Relaxed structures from a DFT study of SiCl2F2 adsorbed on Si-terminated Mo3Si(110)

They can include metastable forms and reference structures, such as a clean host or a free molecule. Learned potentials proposed many of the starting structures, and made any amorphous part.

A slab (Cl2F2Mo48Si25), relaxed in rev-vdW-DF2 with the first 32 atoms held:
77
Lattice="11.9807 0 0 -3.9936 11.2955 0 0 0 25" pbc="T T F"
Si 5.99 0 6
Si 9.984 1.412 6
Si 1.997 2.824 6
Si 5.99 4.236 6
Si -1.997 5.648 6
Si 1.997 7.06 6
Si 5.99 8.472 6
Si -1.997 9.884 6
Mo 0.499 0.706 6.865
Mo 3.494 0.706 6.865
Mo -0.499 3.53 6.865
Mo 8.486 3.53 6.865
Mo 4.493 6.354 6.865
Mo 7.488 6.354 6.865
Mo 0.499 9.178 6.865
Mo 3.494 9.178 6.865
Mo 7.987 0.706 7.729
Mo 5.99 2.118 7.729
Mo 3.994 3.53 7.729
Mo 1.997 4.942 7.729
Mo 0 6.354 7.729
Mo -1.997 7.766 7.729
Mo 7.987 9.178 7.729
Mo 5.99 10.589 7.729
Mo 1.498 2.118 8.594
Mo 10.483 2.118 8.594
Mo 6.489 4.942 8.594
Mo 9.485 4.942 8.594
Mo 2.496 7.766 8.594
Mo 5.491 7.766 8.594
Mo -1.498 10.589 8.594
Mo 1.498 10.589 8.594
Si 0.01 0.013 9.437
Si 3.984 1.399 9.438
Si 7.997 2.837 9.437
Si -0.009 4.224 9.439
Si 4.003 5.662 9.438
Si 7.978 7.047 9.438
Si 0.01 8.485 9.438
Si 3.984 9.87 9.438
Mo 9.425 0.621 10.315
Mo 6.55 0.791 10.318
Mo 5.431 3.445 10.317
Mo 2.556 3.616 10.315
Mo 1.437 6.268 10.32
Mo -1.437 6.438 10.317
Mo -2.556 9.093 10.318
Mo 6.55 9.263 10.318
Mo 1.997 0.706 11.161
Mo 0 2.119 11.161
Mo 9.985 3.53 11.163
Mo 7.987 4.941 11.162
Mo 5.991 6.355 11.162
Mo 3.994 7.766 11.163
Mo 1.997 9.178 11.163
Mo 0.001 10.59 11.162
Mo 4.449 2.053 12.105
Mo 7.534 2.183 12.105
Mo 0.455 4.878 12.116
Mo 3.541 5.008 12.102
Mo 8.439 7.702 12.105
Mo -0.453 7.832 12.103
Mo 4.447 10.525 12.104
Mo 7.533 10.655 12.105
Si 6.036 0.064 12.688
Si 9.938 1.347 12.682
Si 2.048 2.885 12.679
Si 5.946 4.173 12.688
Si -1.956 5.715 12.684
Si 1.952 6.996 12.69
Si 6.035 8.536 12.689
Si -2.042 9.822 12.689
F 0.198 4.44 15.34
F 9.969 3.195 15.688
Cl 0.43 1.538 15.861
Si -0.512 3.297 16.184
Cl -0.489 3.819 18.134

A slab (Cl2F2Mo48Si25), relaxed in rev-vdW-DF2 with the first 32 atoms held:
77
Lattice="11.9807 0 0 -3.9936 11.2955 0 0 0 25" pbc="T T F"
Si 5.99 0 6
Si 9.984 1.412 6
Si 1.997 2.824 6
Si 5.99 4.236 6
Si -1.997 5.648 6
Si 1.997 7.06 6
Si 5.99 8.472 6
Si -1.997 9.884 6
Mo 0.499 0.706 6.865
Mo 3.494 0.706 6.865
Mo -0.499 3.53 6.865
Mo 8.486 3.53 6.865
Mo 4.493 6.354 6.865
Mo 7.488 6.354 6.865
Mo 0.499 9.178 6.865
Mo 3.494 9.178 6.865
Mo 7.987 0.706 7.729
Mo 5.99 2.118 7.729
Mo 3.994 3.53 7.729
Mo 1.997 4.942 7.729
Mo 0 6.354 7.729
Mo -1.997 7.766 7.729
Mo 7.987 9.178 7.729
Mo 5.99 10.589 7.729
Mo 1.498 2.118 8.594
Mo 10.483 2.118 8.594
Mo 6.489 4.942 8.594
Mo 9.485 4.942 8.594
Mo 2.496 7.766 8.594
Mo 5.491 7.766 8.594
Mo -1.498 10.589 8.594
Mo 1.498 10.589 8.594
Si 0.009 0.013 9.438
Si 3.984 1.398 9.437
Si 7.997 2.838 9.438
Si -0.011 4.222 9.438
Si 4.003 5.661 9.437
Si 7.978 7.045 9.438
Si 0.008 8.483 9.441
Si 3.984 9.87 9.437
Mo 9.424 0.621 10.318
Mo 6.55 0.79 10.315
Mo 5.431 3.444 10.317
Mo 2.556 3.614 10.317
Mo 1.436 6.27 10.314
Mo -1.436 6.44 10.323
Mo -2.554 9.092 10.316
Mo 6.549 9.262 10.319
Mo 1.997 0.706 11.162
Mo -0.001 2.116 11.162
Mo 9.984 3.529 11.163
Mo 7.987 4.941 11.163
Mo 5.989 6.352 11.162
Mo 3.993 7.766 11.159
Mo 1.995 9.176 11.162
Mo 0 10.588 11.164
Mo 4.447 2.053 12.105
Mo 7.533 2.182 12.103
Mo 0.453 4.874 12.099
Mo 3.541 5.003 12.106
Mo 8.438 7.699 12.1
Mo -0.453 7.829 12.128
Mo 4.446 10.525 12.106
Mo 7.531 10.655 12.106
Si 6.035 0.065 12.681
Si 9.937 1.348 12.689
Si 2.041 2.886 12.687
Si 5.946 4.171 12.689
Si -1.952 5.711 12.691
Si 1.959 6.988 12.676
Si 6.034 8.534 12.688
Si -2.049 9.823 12.681
Cl -0.275 8.047 15.602
Cl 2.975 8.877 15.776
F 0.742 10.815 15.76
Si 1.09 9.371 16.309
F 0.983 9.416 17.887

A slab (Cl2F2Mo48Si25), relaxed in rev-vdW-DF2 with the first 32 atoms held:
77
Lattice="11.9807 0 0 -3.9936 11.2955 0 0 0 25" pbc="T T F"
Si 5.99 0 6
Si 9.984 1.412 6
Si 1.997 2.824 6
Si 5.99 4.236 6
Si -1.997 5.648 6
Si 1.997 7.06 6
Si 5.99 8.472 6
Si -1.997 9.884 6
Mo 0.499 0.706 6.865
Mo 3.494 0.706 6.865
Mo -0.499 3.53 6.865
Mo 8.486 3.53 6.865
Mo 4.493 6.354 6.865
Mo 7.488 6.354 6.865
Mo 0.499 9.178 6.865
Mo 3.494 9.178 6.865
Mo 7.987 0.706 7.729
Mo 5.99 2.118 7.729
Mo 3.994 3.53 7.729
Mo 1.997 4.942 7.729
Mo 0 6.354 7.729
Mo -1.997 7.766 7.729
Mo 7.987 9.178 7.729
Mo 5.99 10.589 7.729
Mo 1.498 2.118 8.594
Mo 10.483 2.118 8.594
Mo 6.489 4.942 8.594
Mo 9.485 4.942 8.594
Mo 2.496 7.766 8.594
Mo 5.491 7.766 8.594
Mo -1.498 10.589 8.594
Mo 1.498 10.589 8.594
Si 0.009 0.013 9.438
Si 3.984 1.398 9.438
Si 7.995 2.836 9.439
Si -0.009 4.222 9.437
Si 4.003 5.661 9.438
Si 7.977 7.046 9.437
Si 0.01 8.486 9.438
Si 3.983 9.87 9.438
Mo 9.424 0.621 10.316
Mo 6.55 0.792 10.32
Mo 5.432 3.444 10.316
Mo 2.556 3.615 10.318
Mo 1.438 6.269 10.318
Mo -1.437 6.439 10.315
Mo -2.556 9.093 10.318
Mo 6.55 9.262 10.318
Mo 1.996 0.705 11.163
Mo -0.001 2.118 11.162
Mo 9.983 3.529 11.161
Mo 7.987 4.94 11.161
Mo 5.99 6.353 11.162
Mo 3.993 7.765 11.163
Mo 1.997 9.178 11.163
Mo 0 10.589 11.163
Mo 4.446 2.052 12.103
Mo 7.533 2.181 12.116
Mo 0.453 4.878 12.104
Mo 3.538 5.007 12.106
Mo 8.441 7.701 12.105
Mo -0.454 7.83 12.104
Mo 4.447 10.524 12.103
Mo 7.535 10.653 12.106
Si 6.035 0.064 12.69
Si 9.943 1.345 12.682
Si 2.04 2.887 12.689
Si 5.941 4.175 12.682
Si -1.952 5.712 12.681
Si 1.951 6.996 12.689
Si 6.035 8.534 12.689
Si -2.042 9.819 12.689
F 7.783 2.553 15.372
Cl 10.527 3.518 15.882
Cl 7.791 5.463 15.879
Si 8.545 3.627 16.26
F 8.28 3.256 17.775

A slab (Cl2F2Mo48Si25), relaxed in rev-vdW-DF2 with the first 32 atoms held:
77
Lattice="11.9807 0 0 -3.9936 11.2955 0 0 0 25" pbc="T T F"
Si 5.99 0 6
Si 9.984 1.412 6
Si 1.997 2.824 6
Si 5.99 4.236 6
Si -1.997 5.648 6
Si 1.997 7.06 6
Si 5.99 8.472 6
Si -1.997 9.884 6
Mo 0.499 0.706 6.865
Mo 3.494 0.706 6.865
Mo -0.499 3.53 6.865
Mo 8.486 3.53 6.865
Mo 4.493 6.354 6.865
Mo 7.488 6.354 6.865
Mo 0.499 9.178 6.865
Mo 3.494 9.178 6.865
Mo 7.987 0.706 7.729
Mo 5.99 2.118 7.729
Mo 3.994 3.53 7.729
Mo 1.997 4.942 7.729
Mo 0 6.354 7.729
Mo -1.997 7.766 7.729
Mo 7.987 9.178 7.729
Mo 5.99 10.589 7.729
Mo 1.498 2.118 8.594
Mo 10.483 2.118 8.594
Mo 6.489 4.942 8.594
Mo 9.485 4.942 8.594
Mo 2.496 7.766 8.594
Mo 5.491 7.766 8.594
Mo -1.498 10.589 8.594
Mo 1.498 10.589 8.594
Si 0.009 0.015 9.438
Si 3.984 1.399 9.437
Si 7.998 2.838 9.438
Si -0.01 4.222 9.438
Si 4.003 5.662 9.437
Si 7.978 7.047 9.438
Si 0.01 8.485 9.437
Si 3.986 9.872 9.441
Mo 9.424 0.619 10.323
Mo 6.552 0.79 10.314
Mo 5.431 3.445 10.317
Mo 2.556 3.615 10.318
Mo 1.438 6.269 10.315
Mo -1.437 6.439 10.318
Mo -2.555 9.093 10.319
Mo 6.547 9.263 10.316
Mo 1.998 0.707 11.162
Mo 0.001 2.119 11.163
Mo 9.985 3.531 11.163
Mo 7.988 4.944 11.162
Mo 5.99 6.354 11.162
Mo 3.994 7.767 11.164
Mo 1.998 9.179 11.162
Mo 0 10.59 11.159
Mo 4.446 2.057 12.106
Mo 7.535 2.186 12.099
Mo 0.454 4.878 12.104
Mo 3.54 5.007 12.105
Mo 8.444 7.701 12.106
Mo -0.452 7.831 12.106
Mo 4.447 10.526 12.128
Mo 7.536 10.656 12.1
Si 6.028 0.071 12.676
Si 9.939 1.349 12.691
Si 2.042 2.889 12.689
Si 5.946 4.173 12.687
Si -1.95 5.712 12.689
Si 1.952 6.995 12.681
Si 6.043 8.532 12.681
Si -2.04 9.822 12.688
Cl 4.287 10.31 15.599
F 3.254 7.548 15.77
Cl 1.033 9.499 15.78
Si 2.916 8.996 16.314
F 3.024 8.957 17.892

A slab (Cl2F2Mo48Si25), relaxed in rev-vdW-DF2 with the first 32 atoms held:
77
Lattice="11.9807 0 0 -3.9936 11.2955 0 0 0 25" pbc="T T F"
Si 5.99 0 6
Si 9.984 1.412 6
Si 1.997 2.824 6
Si 5.99 4.236 6
Si -1.997 5.648 6
Si 1.997 7.06 6
Si 5.99 8.472 6
Si -1.997 9.884 6
Mo 0.499 0.706 6.865
Mo 3.494 0.706 6.865
Mo -0.499 3.53 6.865
Mo 8.486 3.53 6.865
Mo 4.493 6.354 6.865
Mo 7.488 6.354 6.865
Mo 0.499 9.178 6.865
Mo 3.494 9.178 6.865
Mo 7.987 0.706 7.729
Mo 5.99 2.118 7.729
Mo 3.994 3.53 7.729
Mo 1.997 4.942 7.729
Mo 0 6.354 7.729
Mo -1.997 7.766 7.729
Mo 7.987 9.178 7.729
Mo 5.99 10.589 7.729
Mo 1.498 2.118 8.594
Mo 10.483 2.118 8.594
Mo 6.489 4.942 8.594
Mo 9.485 4.942 8.594
Mo 2.496 7.766 8.594
Mo 5.491 7.766 8.594
Mo -1.498 10.589 8.594
Mo 1.498 10.589 8.594
Si 0.009 0.012 9.439
Si 3.984 1.399 9.437
Si 7.996 2.837 9.438
Si -0.01 4.223 9.437
Si 4.004 5.662 9.438
Si 7.977 7.046 9.438
Si 0.009 8.485 9.438
Si 3.984 9.869 9.438
Mo 9.425 0.62 10.315
Mo 6.549 0.791 10.317
Mo 5.431 3.445 10.318
Mo 2.556 3.615 10.315
Mo 1.438 6.269 10.318
Mo -1.438 6.438 10.318
Mo -2.557 9.093 10.317
Mo 6.55 9.263 10.32
Mo 1.996 0.706 11.163
Mo 0 2.117 11.161
Mo 9.984 3.53 11.161
Mo 7.987 4.941 11.163
Mo 5.99 6.354 11.163
Mo 3.994 7.766 11.163
Mo 1.996 9.177 11.162
Mo 0 10.59 11.162
Mo 4.447 2.053 12.105
Mo 7.531 2.183 12.105
Mo 0.454 4.876 12.105
Mo 3.54 5.006 12.104
Mo 8.44 7.7 12.103
Mo -0.452 7.829 12.105
Mo 4.446 10.524 12.103
Mo 7.533 10.654 12.115
Si 6.035 0.063 12.688
Si 9.933 1.351 12.68
Si 2.043 2.888 12.682
Si 5.945 4.172 12.688
Si -1.952 5.71 12.689
Si 1.952 6.995 12.689
Si 6.036 8.536 12.69
Si -2.038 9.817 12.684
F 7.802 11.084 15.357
F 2.028 1.034 15.683
Cl -0.412 2.693 15.86
Si 0.53 0.936 16.189
Cl 0.52 0.427 18.142
